Relaxed structures: Pnma AlO2H(100) on F-43m InP(100)

6 cells of AlO2H(100) on 4 of InP(100), with [010] along [01-1]; the film is strained by −2.1% and −4.5% in the plane and +1.8% along its normal. The learned potential PET-MAD placed the film on the substrate, for up to three pairs of terminations. DFT then relaxed up to 6 Å on each side of the interface, with the rest of the substrate held and the rest of the film rigid, and the same atoms of each slab alone.

The interface (48 Al, 48 H, 32 In, 96 O and 32 P atoms), relaxed in r2SCAN+rVV10:
256
Lattice="0 8.3241 0 -8.3241 0 0 0 0 56" pbc="T T F"
In -0.001 0.005 7.042
In -4.163 4.167 7.042
P -4.161 1.784 7.247
P 0.001 2.387 7.25
P -8.323 5.946 7.247
P -4.161 6.549 7.25
In -6.242 2.08 8.802
In -2.084 2.08 8.803
In -6.247 6.242 8.803
In -2.08 6.242 8.802
P -6.236 4.16 10.291
P -2.088 4.161 10.291
P -6.25 8.323 10.291
P -2.074 8.322 10.291
In -4.162 0 11.754
In 0 0 11.754
In -4.162 4.162 11.754
In 0 4.162 11.754
P -4.162 2.081 13.226
P 0 2.081 13.226
P -4.162 6.243 13.226
P 0 6.243 13.226
In -6.243 2.081 14.697
In -2.081 2.081 14.697
In -6.243 6.243 14.697
In -2.081 6.243 14.697
P -6.243 0 16.169
P -2.081 0 16.169
P -6.243 4.162 16.169
P -2.081 4.162 16.169
In -4.162 0 17.64
In 0 0 17.64
In -4.162 4.162 17.64
In 0 4.162 17.64
P -4.162 2.081 19.112
P 0 2.081 19.112
P -4.162 6.243 19.112
P 0 6.243 19.112
In -6.243 2.081 20.583
In -2.081 2.081 20.583
In -6.243 6.243 20.583
In -2.081 6.243 20.583
P -6.243 0 22.055
P -2.081 0 22.055
P -6.243 4.162 22.055
P -2.081 4.162 22.055
In -4.162 0 23.526
In 0 0 23.526
In -4.162 4.162 23.526
In 0 4.162 23.526
P -4.174 2.076 25
P -0.009 2.095 24.995
P -4.169 6.246 25.003
P -0.006 6.228 24.997
In -6.262 2.104 26.48
In -2.088 2.098 26.474
In -6.258 6.203 26.483
In -2.082 6.224 26.48
P -1.768 0.005 27.971
P -5.916 4.15 28.018
P -6.522 8.316 28.006
P -2.329 4.158 28.088
In -4.138 8.316 28.377
In -8.268 4.148 28.581
H -7.791 8.272 29.91
H -3.546 2.791 29.971
H -3.563 5.415 29.951
O -4.282 2.694 30.596
O -4.276 5.513 30.602
O -8.254 2.753 30.652
O -8.246 5.462 30.66
O -4.026 8.267 30.716
O -0.087 8.266 30.667
H -7.294 2.735 30.901
H -7.288 5.48 30.926
H -3.073 8.267 31.034
Al -4.92 4.104 31.619
Al -4.922 1.332 31.677
Al -0.758 1.327 31.652
Al -0.792 4.105 31.717
Al -4.919 6.875 31.675
Al -0.757 6.883 31.656
O -6.027 2.72 32.128
O -1.838 2.705 32.129
O -6.026 5.488 32.134
O -1.836 5.504 32.13
O -5.98 8.264 32.129
O -1.869 8.267 32.154
O -8.07 1.328 33.15
O -3.906 4.104 33.129
O -3.903 1.334 33.161
O -8.067 4.102 33.172
O -8.067 6.879 33.151
O -3.904 6.874 33.161
Al -7.001 8.266 33.646
Al -7.011 2.712 33.684
Al -2.842 2.717 33.657
Al -7.012 5.493 33.687
Al -2.843 5.491 33.656
Al -2.853 8.266 33.7
H -5.044 4.1 34.147
H -5.045 1.328 34.17
H -0.876 1.326 34.165
H -0.878 4.104 34.184
H -5.045 6.876 34.17
H -0.878 6.88 34.167
O -5.986 1.328 34.535
O -1.813 1.327 34.536
O -5.978 4.102 34.531
O -1.823 4.104 34.531
O -5.987 6.877 34.534
O -1.816 6.879 34.538
O -7.726 2.719 35.544
O -3.563 2.719 35.544
O -7.726 5.494 35.544
O -3.563 5.494 35.544
O -7.726 8.268 35.544
O -3.563 8.268 35.544
H -4.501 2.717 35.945
H -0.339 2.717 35.945
H -4.501 5.491 35.945
H -0.339 5.491 35.945
H -4.501 8.266 35.945
H -0.339 8.266 35.945
Al -6.691 1.333 36.378
Al -2.529 1.333 36.378
Al -6.691 4.107 36.378
Al -2.529 4.107 36.378
Al -6.691 6.882 36.378
Al -2.529 6.882 36.378
O -5.639 2.72 36.929
O -1.477 2.72 36.929
O -5.639 5.495 36.929
O -1.477 5.495 36.929
O -5.639 8.269 36.929
O -1.477 8.269 36.929
O -7.717 1.332 37.921
O -3.555 1.332 37.921
O -7.717 4.106 37.921
O -3.555 4.106 37.921
O -7.717 6.881 37.921
O -3.555 6.881 37.921
Al -4.612 2.719 38.472
Al -0.45 2.719 38.472
Al -4.612 5.494 38.472
Al -0.45 5.494 38.472
Al -4.612 8.269 38.472
Al -0.45 8.269 38.472
H -6.585 1.329 38.911
H -2.423 1.329 38.911
H -6.585 4.104 38.911
H -2.423 4.104 38.911
H -6.585 6.878 38.911
H -2.423 6.878 38.911
O -5.649 1.331 39.312
O -1.487 1.331 39.312
O -5.649 4.106 39.312
O -1.487 4.106 39.312
O -5.649 6.88 39.312
O -1.487 6.88 39.312
O -8.074 2.736 40.315
O -3.912 2.736 40.315
O -8.074 5.511 40.315
O -3.912 5.511 40.315
O -8.074 8.286 40.315
O -3.912 8.286 40.315
H -7.137 2.74 40.713
H -2.975 2.74 40.713
H -7.137 5.515 40.713
H -2.975 5.515 40.713
H -7.137 8.29 40.713
H -2.975 8.29 40.713
Al -4.951 1.347 41.157
Al -0.789 1.347 41.157
Al -4.951 4.122 41.157
Al -0.789 4.122 41.157
Al -4.951 6.897 41.157
Al -0.789 6.897 41.157
O -6.009 2.735 41.707
O -1.847 2.735 41.707
O -6.009 5.51 41.707
O -1.847 5.51 41.707
O -6.009 8.284 41.707
O -1.847 8.284 41.707
O -8.088 1.347 42.701
O -3.926 1.347 42.701
O -8.088 4.122 42.701
O -3.926 4.122 42.701
O -8.088 6.897 42.701
O -3.926 6.897 42.701
Al -7.036 2.735 43.248
Al -2.874 2.735 43.248
Al -7.036 5.509 43.248
Al -2.874 5.509 43.248
Al -7.036 8.284 43.248
Al -2.874 8.284 43.248
H -5.057 1.354 43.682
H -0.895 1.354 43.682
H -5.057 4.129 43.682
H -0.895 4.129 43.682
H -5.057 6.904 43.682
H -0.895 6.904 43.682
O -5.995 1.349 44.081
O -1.832 1.349 44.081
O -5.995 4.124 44.081
O -1.832 4.124 44.081
O -5.995 6.898 44.081
O -1.832 6.898 44.081
O -7.733 2.736 45.094
O -3.571 2.736 45.094
O -7.733 5.511 45.094
O -3.571 5.511 45.094
O -7.733 8.286 45.094
O -3.571 8.286 45.094
H -4.51 2.737 45.473
H -0.348 2.737 45.473
H -4.51 5.512 45.473
H -0.348 5.512 45.473
H -4.51 8.287 45.473
H -0.348 8.287 45.473
Al -6.706 1.349 45.951
Al -2.544 1.349 45.951
Al -6.706 4.124 45.951
Al -2.544 4.124 45.951
Al -6.706 6.898 45.951
Al -2.544 6.898 45.951
O -5.638 2.737 46.455
O -1.476 2.737 46.455
O -5.638 5.511 46.455
O -1.476 5.511 46.455
O -5.638 8.286 46.455
O -1.476 8.286 46.455
O -7.68 1.348 47.508
O -3.518 1.348 47.508
O -7.68 4.122 47.508
O -3.518 4.122 47.508
O -7.68 6.897 47.508
O -3.518 6.897 47.508
Al -4.633 2.735 47.944
Al -0.47 2.735 47.944
Al -4.633 5.51 47.944
Al -0.47 5.51 47.944
Al -4.633 8.284 47.944
Al -0.47 8.284 47.944
H -6.326 1.347 48.992
O -5.358 1.348 48.978
H -2.164 1.347 48.992
O -1.196 1.348 48.978
H -6.326 4.121 48.992
O -5.358 4.122 48.978
H -2.164 4.121 48.992
O -1.196 4.122 48.978
H -6.326 6.896 48.992
O -5.358 6.897 48.978
H -2.164 6.896 48.992
O -1.196 6.897 48.978

The strained slab of Pnma AlO2H(100) alone (48 Al, 48 H and 96 O atoms), relaxed in r2SCAN+rVV10:
192
Lattice="0 8.3241 0 -8.3241 0 0 0 0 32" pbc="T T F"
H -7.69 8.262 6.543
H -3.414 2.679 6.688
H -3.42 5.52 6.675
O -4.307 2.705 7.038
O -4.309 5.495 7.036
O -0.197 8.262 7.019
O -0.01 2.712 7.118
O -0.008 5.488 7.12
O -4.121 8.261 7.144
H -7.366 2.721 7.186
H -7.364 5.478 7.191
H -3.16 8.262 7.327
Al -4.937 1.313 8.13
Al -0.778 1.334 8.128
Al -4.935 4.1 8.121
Al -0.777 4.1 8.135
Al -4.937 6.885 8.13
Al -0.778 6.866 8.128
O -6.032 2.713 8.588
O -1.881 2.711 8.568
O -6.032 5.487 8.588
O -1.881 5.489 8.567
O -6.045 8.261 8.562
O -1.87 8.262 8.607
O -8.087 1.325 9.611
O -3.926 1.326 9.617
O -8.089 4.099 9.624
O -3.923 4.099 9.604
O -8.086 6.875 9.611
O -3.924 6.874 9.618
Al -7.027 2.711 10.13
Al -2.862 2.712 10.114
Al -7.028 5.487 10.13
Al -2.861 5.486 10.114
Al -7.025 8.262 10.111
Al -2.867 8.262 10.142
H -5.061 1.327 10.622
H -0.897 1.323 10.626
H -5.062 4.098 10.624
H -0.9 4.098 10.625
H -5.064 6.87 10.621
H -0.899 6.875 10.625
O -6.003 1.322 10.985
O -1.838 1.328 10.991
O -6.001 4.099 10.99
O -1.844 4.098 10.984
O -6.006 6.876 10.985
O -1.839 6.872 10.99
O -7.745 2.714 11.998
O -3.583 2.714 11.998
O -7.745 5.489 11.998
O -3.583 5.489 11.998
O -7.745 8.263 11.998
O -3.583 8.263 11.998
H -4.52 2.712 12.399
H -0.358 2.712 12.399
H -4.52 5.486 12.399
H -0.358 5.486 12.399
H -4.52 8.261 12.399
H -0.358 8.261 12.399
Al -6.71 1.327 12.832
Al -2.548 1.327 12.832
Al -6.71 4.102 12.832
Al -2.548 4.102 12.832
Al -6.71 6.877 12.832
Al -2.548 6.877 12.832
O -5.659 2.715 13.383
O -1.497 2.715 13.383
O -5.659 5.489 13.383
O -1.497 5.489 13.383
O -5.659 8.264 13.383
O -1.497 8.264 13.383
O -7.736 1.327 14.375
O -3.574 1.327 14.375
O -7.736 4.101 14.375
O -3.574 4.101 14.375
O -7.736 6.876 14.375
O -3.574 6.876 14.375
Al -4.631 2.714 14.926
Al -0.469 2.714 14.926
Al -4.631 5.489 14.926
Al -0.469 5.489 14.926
Al -4.631 8.264 14.926
Al -0.469 8.264 14.926
H -6.604 1.324 15.365
H -2.442 1.324 15.365
H -6.604 4.099 15.365
H -2.442 4.099 15.365
H -6.604 6.873 15.365
H -2.442 6.873 15.365
O -5.668 1.326 15.766
O -1.506 1.326 15.766
O -5.668 4.101 15.766
O -1.506 4.101 15.766
O -5.668 6.875 15.766
O -1.506 6.875 15.766
O -8.094 2.731 16.769
O -3.932 2.731 16.769
O -8.094 5.506 16.769
O -3.932 5.506 16.769
O -8.094 8.28 16.769
O -3.932 8.28 16.769
H -7.157 2.735 17.167
H -2.995 2.735 17.167
H -7.157 5.51 17.167
H -2.995 5.51 17.167
H -7.157 8.285 17.167
H -2.995 8.285 17.167
Al -4.971 1.342 17.611
Al -0.808 1.342 17.611
Al -4.971 4.117 17.611
Al -0.808 4.117 17.611
Al -4.971 6.892 17.611
Al -0.808 6.892 17.611
O -6.029 2.73 18.161
O -1.867 2.73 18.161
O -6.029 5.505 18.161
O -1.867 5.505 18.161
O -6.029 8.279 18.161
O -1.867 8.279 18.161
O -8.108 1.342 19.155
O -3.946 1.342 19.155
O -8.108 4.117 19.155
O -3.946 4.117 19.155
O -8.108 6.892 19.155
O -3.946 6.892 19.155
Al -7.055 2.73 19.702
Al -2.893 2.73 19.702
Al -7.055 5.504 19.702
Al -2.893 5.504 19.702
Al -7.055 8.279 19.702
Al -2.893 8.279 19.702
H -5.077 1.349 20.136
H -0.915 1.349 20.136
H -5.077 4.124 20.136
H -0.915 4.124 20.136
H -5.077 6.899 20.136
H -0.915 6.899 20.136
O -6.014 1.344 20.535
O -1.852 1.344 20.535
O -6.014 4.119 20.535
O -1.852 4.119 20.535
O -6.014 6.894 20.535
O -1.852 6.894 20.535
O -7.753 2.731 21.549
O -3.591 2.731 21.549
O -7.753 5.506 21.549
O -3.591 5.506 21.549
O -7.753 8.28 21.549
O -3.591 8.28 21.549
H -4.53 2.732 21.927
H -0.368 2.732 21.927
H -4.53 5.507 21.927
H -0.368 5.507 21.927
H -4.53 8.282 21.927
H -0.368 8.282 21.927
Al -6.725 1.344 22.405
Al -2.563 1.344 22.405
Al -6.725 4.119 22.405
Al -2.563 4.119 22.405
Al -6.725 6.894 22.405
Al -2.563 6.894 22.405
O -5.658 2.732 22.909
O -1.496 2.732 22.909
O -5.658 5.506 22.909
O -1.496 5.506 22.909
O -5.658 8.281 22.909
O -1.496 8.281 22.909
O -7.7 1.343 23.962
O -3.538 1.343 23.962
O -7.7 4.117 23.962
O -3.538 4.117 23.962
O -7.7 6.892 23.962
O -3.538 6.892 23.962
Al -4.652 2.73 24.398
Al -0.49 2.73 24.398
Al -4.652 5.505 24.398
Al -0.49 5.505 24.398
Al -4.652 8.279 24.398
Al -0.49 8.279 24.398
H -6.346 1.342 25.446
O -5.378 1.343 25.432
H -2.184 1.342 25.446
O -1.216 1.343 25.432
H -6.346 4.116 25.446
O -5.378 4.117 25.432
H -2.184 4.116 25.446
O -1.216 4.117 25.432
H -6.346 6.891 25.446
O -5.378 6.892 25.432
H -2.184 6.891 25.446
O -1.216 6.892 25.432

The interface (48 Al, 48 H, 32 In, 96 O and 32 P atoms), relaxed in r2SCAN+rVV10:
256
Lattice="0 8.3241 0 -8.3241 0 0 0 0 57.6" pbc="T T F"
P -4.158 2.026 6.551
P -8.32 6.188 6.551
In -5.768 2.087 8.373
In -2.56 2.091 8.383
In -1.606 6.25 8.373
In -6.722 6.253 8.383
P -6.248 0.008 9.785
P -2.081 0.005 9.781
P -6.243 4.167 9.781
P -2.086 4.17 9.785
In -0.003 0.025 11.28
In -0.002 4.137 11.276
In -4.165 4.187 11.28
In -4.164 8.3 11.276
P -4.162 2.081 12.744
P 0 2.081 12.744
P -4.162 6.243 12.744
P 0 6.243 12.744
In -6.243 2.081 14.216
In -2.081 2.081 14.216
In -6.243 6.243 14.216
In -2.081 6.243 14.216
P -6.243 0 15.687
P -2.081 0 15.687
P -6.243 4.162 15.687
P -2.081 4.162 15.687
In -4.162 0 17.159
In 0 0 17.159
In -4.162 4.162 17.159
In 0 4.162 17.159
P -4.162 2.081 18.63
P 0 2.081 18.63
P -4.162 6.243 18.63
P 0 6.243 18.63
In -6.243 2.081 20.102
In -2.081 2.081 20.102
In -6.243 6.243 20.102
In -2.081 6.243 20.102
P -6.243 0 21.573
P -2.081 0 21.573
P -6.243 4.162 21.573
P -2.081 4.162 21.573
In -4.162 0 23.045
In 0 0 23.045
In -4.162 4.162 23.045
In 0 4.162 23.045
P -4.162 2.081 24.516
P 0 2.081 24.516
P -4.162 6.243 24.516
P 0 6.243 24.516
In -2.089 2.071 25.959
In -2.073 6.231 25.961
In -6.227 2.079 26.052
In -6.258 6.239 26.051
P -2.185 4.148 27.387
P -1.976 8.312 27.384
P -6.335 4.158 27.619
P -6.152 8.318 27.617
In -3.937 7.928 28.95
In -8.301 0.406 28.965
In -0.225 3.765 28.956
In -4.184 4.572 28.965
P -0.867 2.026 30.546
P -3.263 6.192 30.531
H -7.643 3.439 32.013
H -4.745 7.603 32.011
O -4.797 0.143 32.448
O -7.588 4.304 32.448
O -4.827 3.997 32.598
O -2.035 4.066 32.592
O -7.556 8.156 32.599
O -2.027 8.229 32.593
H -2.034 3.103 32.76
H -2.027 7.267 32.776
H -4.824 3.053 32.881
H -7.559 7.211 32.877
Al -0.623 0.707 33.541
Al -3.437 4.87 33.544
Al -6.199 0.7 33.564
Al -3.407 0.705 33.569
Al -6.184 4.865 33.563
Al -0.654 4.865 33.571
O -7.571 1.802 34.007
O -2.025 1.817 34.002
O -4.811 5.967 34.006
O -2.033 5.98 34.003
O -4.801 1.792 34.064
O -7.585 5.955 34.062
O -6.197 3.855 35.056
O -3.42 3.861 35.059
O -0.642 3.855 35.056
O -6.188 8.016 35.057
O -3.418 8.018 35.053
O -0.641 8.026 35.059
Al -7.579 2.785 35.553
Al -4.807 2.802 35.591
Al -2.031 2.799 35.568
Al -4.804 6.948 35.553
Al -7.579 6.965 35.589
Al -2.029 6.961 35.57
H -6.181 0.827 36.066
H -3.427 0.832 36.066
H -0.647 0.828 36.052
H -6.201 4.995 36.062
H -3.413 4.987 36.053
H -0.635 4.992 36.066
O -6.196 1.765 36.437
O -3.414 1.77 36.434
O -0.645 1.77 36.423
O -6.189 5.932 36.436
O -3.417 5.929 36.425
O -0.645 5.93 36.434
O -7.58 3.511 37.443
O -4.806 3.511 37.443
O -2.031 3.511 37.443
O -7.58 7.673 37.443
O -4.806 7.673 37.443
O -2.031 7.673 37.443
H -7.578 0.287 37.844
H -4.803 0.287 37.844
H -2.029 0.287 37.844
H -7.578 4.449 37.844
H -4.803 4.449 37.844
H -2.029 4.449 37.844
Al -6.194 2.477 38.277
Al -3.419 2.477 38.277
Al -0.644 2.477 38.277
Al -6.194 6.638 38.277
Al -3.419 6.638 38.277
Al -0.644 6.638 38.277
O -7.581 1.425 38.829
O -4.806 1.425 38.829
O -2.032 1.425 38.829
O -7.581 5.588 38.829
O -4.806 5.588 38.829
O -2.032 5.588 38.829
O -6.193 3.503 39.82
O -3.418 3.503 39.82
O -0.644 3.503 39.82
O -6.193 7.665 39.82
O -3.418 7.665 39.82
O -0.644 7.665 39.82
Al -7.581 0.398 40.371
Al -4.806 0.398 40.371
Al -2.031 0.398 40.371
Al -7.581 4.56 40.371
Al -4.806 4.56 40.371
Al -2.031 4.56 40.371
H -6.19 2.371 40.811
H -3.416 2.371 40.811
H -0.641 2.371 40.811
H -6.19 6.533 40.811
H -3.416 6.533 40.811
H -0.641 6.533 40.811
O -6.192 1.435 41.211
O -3.418 1.435 41.211
O -0.643 1.435 41.211
O -6.192 5.597 41.211
O -3.418 5.597 41.211
O -0.643 5.597 41.211
O -7.597 3.86 42.214
O -4.823 3.86 42.214
O -2.048 3.86 42.214
O -7.597 8.022 42.214
O -4.823 8.022 42.214
O -2.048 8.022 42.214
H -7.601 2.923 42.612
H -4.827 2.923 42.612
H -2.052 2.923 42.612
H -7.601 7.085 42.612
H -4.827 7.085 42.612
H -2.052 7.085 42.612
Al -6.209 0.737 43.056
Al -3.434 0.737 43.056
Al -0.659 0.737 43.056
Al -6.209 4.899 43.056
Al -3.434 4.899 43.056
Al -0.659 4.899 43.056
O -7.596 1.795 43.606
O -4.822 1.795 43.606
O -2.047 1.795 43.606
O -7.596 5.957 43.606
O -4.822 5.957 43.606
O -2.047 5.957 43.606
O -6.209 3.874 44.6
O -3.434 3.874 44.6
O -0.659 3.874 44.6
O -6.209 8.036 44.6
O -3.434 8.036 44.6
O -0.659 8.036 44.6
Al -7.596 2.821 45.147
Al -4.821 2.821 45.147
Al -2.047 2.821 45.147
Al -7.596 6.984 45.147
Al -4.821 6.984 45.147
Al -2.047 6.984 45.147
H -6.216 0.843 45.581
H -3.441 0.843 45.581
H -0.666 0.843 45.581
H -6.216 5.005 45.581
H -3.441 5.005 45.581
H -0.666 5.005 45.581
O -6.21 1.78 45.98
O -3.436 1.78 45.98
O -0.661 1.78 45.98
O -6.21 5.942 45.98
O -3.436 5.942 45.98
O -0.661 5.942 45.98
O -7.597 3.519 46.994
O -4.823 3.519 46.994
O -2.048 3.519 46.994
O -7.597 7.681 46.994
O -4.823 7.681 46.994
O -2.048 7.681 46.994
H -7.598 0.296 47.372
H -4.824 0.296 47.372
H -2.049 0.296 47.372
H -7.598 4.458 47.372
H -4.824 4.458 47.372
H -2.049 4.458 47.372
Al -6.21 2.492 47.851
Al -3.436 2.492 47.851
Al -0.661 2.492 47.851
Al -6.21 6.654 47.851
Al -3.436 6.654 47.851
Al -0.661 6.654 47.851
O -7.598 1.424 48.354
O -4.823 1.424 48.354
O -2.049 1.424 48.354
O -7.598 5.586 48.354
O -4.823 5.586 48.354
O -2.049 5.586 48.354
O -6.209 3.466 49.408
O -3.434 3.466 49.408
O -0.66 3.466 49.408
O -6.209 7.628 49.408
O -3.434 7.628 49.408
O -0.66 7.628 49.408
Al -7.596 0.418 49.843
Al -4.822 0.418 49.843
Al -2.047 0.418 49.843
Al -7.596 4.58 49.843
Al -4.822 4.58 49.843
Al -2.047 4.58 49.843
O -6.209 1.144 50.877
O -3.434 1.144 50.877
O -0.66 1.144 50.877
H -6.208 2.112 50.891
H -3.433 2.112 50.891
H -0.658 2.112 50.891
O -6.209 5.306 50.877
O -3.434 5.306 50.877
O -0.66 5.306 50.877
H -6.208 6.274 50.891
H -3.433 6.274 50.891
H -0.658 6.274 50.891
